Relaxed structures from a DFT study of the reaction O-H* + SiMe3(NC4H8) → O-SiMe2(NC4H8)* + CH4 (first ligand exchange) on amorphous SiO2 with 4.1 OH per nm²

They can include metastable forms and reference structures, such as a clean host or a free molecule. Learned potentials proposed many of the starting structures, and made any amorphous part.

A slab (C6H25NO60Si30), relaxed in r2SCAN+rVV10 with the first 34 atoms held:
122
Lattice="12.0481 0 0 -0.1842 12.0409 0 0 0 27.5" pbc="T T F"
H 6.495 8.504 6
H 1.397 2.37 6.221
H 5.891 4.253 6.189
H 11.44 11.547 6.236
O 0.269 11.59 6.618
O 0.771 2.226 6.933
O 8.161 3.645 7.092
H 10.634 4.226 7.212
Si 6.606 3.958 7.436
Si 6.571 8.685 7.449
Si 0.771 0.764 7.654
O 7.192 10.182 7.744
H 2.94 4.14 7.884
Si 9.444 3.98 8.027
O 5.941 2.668 8.148
O 7.549 7.546 8.092
O 5.076 8.57 8.086
O 2.237 0.405 8.21
O 6.488 5.182 8.481
O 9.145 0.083 8.704
O 11.695 0.874 8.784
O 9.067 5.368 8.81
O 3.884 10.753 8.875
O 9.703 2.679 8.951
Si 7.654 6.183 8.968
Si 7.948 10.878 9
Si 3.326 0.06 9.346
Si 10.2 1.178 9.301
Si 4.285 9.267 9.312
O 8.806 9.659 9.647
O 2.968 8.441 9.835
O 6.863 11.426 10.101
O 5.329 9.28 10.562
O 2.308 11.819 10.685
Si 3.014 4.291 9.327
O 3.003 5.887 9.459
O 4.469 1.165 9.659
Si 5.364 2.515 9.669
O 4.384 3.749 9.987
O 1.807 3.575 10.142
O 7.321 6.419 10.536
Si 2.848 7.019 10.568
O 6.524 2.62 10.81
O 10.346 1.095 10.902
Si 9.196 9.476 11.217
O 1.4 6.79 11.269
O 11.725 3.28 11.533
O 10.678 9.999 11.521
O 4.132 7.024 11.572
Si 1.292 3.303 11.655
O 9 7.961 11.715
Si 7.105 11.491 11.705
O 9.033 3.187 11.759
Si 10.444 2.371 11.906
Si 4.959 8.397 11.908
O 7.956 0.863 12.048
Si 7.605 2.438 12.008
Si 7.656 7.083 11.964
Si 2.008 0.275 12.144
O 8.175 10.361 12.103
O 1.939 1.911 12.22
O 0.336 11.772 12.383
O 6.403 7.989 12.493
O 1.697 4.57 12.621
Si 1.177 6.115 12.731
O 5.86 11.312 12.723
O 3.964 9.25 12.846
Si 11.412 10.582 12.839
O 7.949 6.05 13.168
O 11.717 6.123 13.344
O 2.767 11.618 13.269
O 10.708 1.852 13.398
O 0.199 9.312 13.402
O 7.13 2.773 13.519
O 1.961 7.171 13.703
O 10.36 11.249 13.899
Si 3.371 10.27 13.955
Si 1.168 8.445 14.372
Si 5.956 11.271 14.373
Si 10.327 0.729 14.501
H 8.034 10.447 14.551
Si 8.261 6.443 14.725
O 8.765 0.995 14.845
Si 11.226 6.557 14.85
O 9.735 7.142 14.766
O 6.235 0.725 14.936
Si 7.378 1.863 14.87
O 2.285 9.487 14.882
O 7.14 10.263 14.863
O 4.578 10.667 14.936
H 7.05 8.315 15.138
H 1.713 3.48 15.174
O 7.146 7.383 15.386
O 0.178 7.715 15.44
H 2.332 5.076 15.616
O 8.368 5.082 15.618
O 11.282 0.868 15.777
O 11.229 5.258 15.822
H 9.281 4.868 15.866
C 1.862 4.17 16.007
H 7.495 3.707 16.063
H 11.376 1.758 16.223
O 7.239 2.771 16.179
H 2.576 3.712 16.696
Si 0.272 4.548 16.869
H 9.5 2.603 17.337
N 11.58 3.055 17.373
H 1.025 1.56 17.66
H 0.885 6.679 17.941
C 10.214 3.134 17.973
H 9.869 4.17 18.058
C 0.383 2.205 18.262
C 0.497 5.721 18.293
H 11.044 0.584 18.525
H 11.598 5.916 18.801
H 1.024 2.816 18.912
H 1.2 5.328 19.03
C 11.429 1.426 19.103
C 10.327 2.456 19.336
H 9.382 2.019 19.657
H 11.87 1.044 20.023
H 10.644 3.179 20.094

A slab (C6H25NO60Si30), relaxed in r2SCAN+rVV10 with the first 34 atoms held:
122
Lattice="12.0481 0 0 -0.1842 12.0409 0 0 0 27.5" pbc="T T F"
H 6.495 8.504 6
H 1.397 2.37 6.221
H 5.891 4.253 6.189
H 11.44 11.547 6.236
O 0.269 11.59 6.618
O 0.771 2.226 6.933
O 8.161 3.645 7.092
H 10.634 4.226 7.212
Si 6.606 3.958 7.436
Si 6.571 8.685 7.449
Si 0.771 0.764 7.654
O 7.192 10.182 7.744
H 2.94 4.14 7.884
Si 9.444 3.98 8.027
O 5.941 2.668 8.148
O 7.549 7.546 8.092
O 5.076 8.57 8.086
O 2.237 0.405 8.21
O 6.488 5.182 8.481
O 9.145 0.083 8.704
O 11.695 0.874 8.784
O 9.067 5.368 8.81
O 3.884 10.753 8.875
O 9.703 2.679 8.951
Si 7.654 6.183 8.968
Si 7.948 10.878 9
Si 3.326 0.06 9.346
Si 10.2 1.178 9.301
Si 4.285 9.267 9.312
O 8.806 9.659 9.647
O 2.968 8.441 9.835
O 6.863 11.426 10.101
O 5.329 9.28 10.562
O 2.308 11.819 10.685
Si 3.017 4.298 9.33
O 3.015 5.893 9.459
O 4.47 1.164 9.66
Si 5.363 2.515 9.667
O 4.389 3.75 9.988
O 1.814 3.59 10.156
O 7.315 6.423 10.531
Si 2.848 7.02 10.574
O 6.527 2.611 10.808
O 10.342 1.094 10.903
Si 9.198 9.469 11.216
O 1.406 6.782 11.277
O 11.732 3.277 11.535
O 10.678 10.001 11.511
O 4.135 7.028 11.576
Si 1.301 3.315 11.67
O 8.999 7.957 11.712
Si 7.106 11.486 11.702
O 9.039 3.182 11.755
Si 10.453 2.372 11.903
Si 4.963 8.398 11.912
Si 7.612 2.436 12
Si 7.657 7.075 11.963
Si 2.005 0.282 12.141
O 7.952 0.857 12.071
O 8.176 10.357 12.104
O 1.949 1.916 12.219
O 0.325 11.793 12.376
O 6.409 7.99 12.495
O 1.692 4.575 12.644
O 5.853 11.301 12.707
Si 1.171 6.125 12.751
Si 11.416 10.586 12.824
O 3.976 9.254 12.857
O 7.945 6.019 13.142
O 11.712 6.154 13.349
O 2.76 11.618 13.266
O 10.71 1.85 13.399
O 0.219 9.336 13.386
O 7.142 2.781 13.516
O 1.963 7.187 13.709
O 10.339 11.248 13.874
Si 3.362 10.271 13.958
Si 1.16 8.453 14.378
H 7.999 10.332 14.425
Si 5.953 11.251 14.353
Si 10.328 0.718 14.483
Si 8.273 6.382 14.709
O 9.704 7.16 14.737
O 7.133 10.244 14.842
O 6.255 0.713 14.906
O 8.796 1.055 14.903
Si 7.385 1.861 14.85
Si 11.204 6.575 14.866
O 2.282 9.494 14.889
O 4.569 10.687 14.937
H 7.014 8.217 15.142
O 7.116 7.283 15.376
O 0.148 7.752 15.43
O 8.53 5.045 15.575
O 11.324 0.783 15.751
H 4.121 2.574 15.834
H 4.523 4.292 15.813
H 7.891 4.333 15.771
O 11.261 5.304 15.863
H 10.376 4.93 16.004
O 7.198 2.824 16.124
H 11.439 1.622 16.201
C 4.424 3.417 16.46
H 5.798 6.014 17.139
H 3.617 3.618 17.168
Si 6.017 3.036 17.329
H 5.767 0.603 17.648
H 7.862 6.795 18.018
C 5.997 5.731 18.174
C 6 1.453 18.293
N 6.502 4.348 18.285
H 8.611 4.189 18.567
H 5.067 5.849 18.744
H 6.967 1.261 18.764
C 7.108 6.583 18.78
H 5.249 1.493 19.085
C 7.688 4.308 19.155
H 6.739 7.533 19.167
H 7.635 3.476 19.862
C 7.687 5.666 19.853
H 8.68 5.962 20.191
H 7.023 5.636 20.722
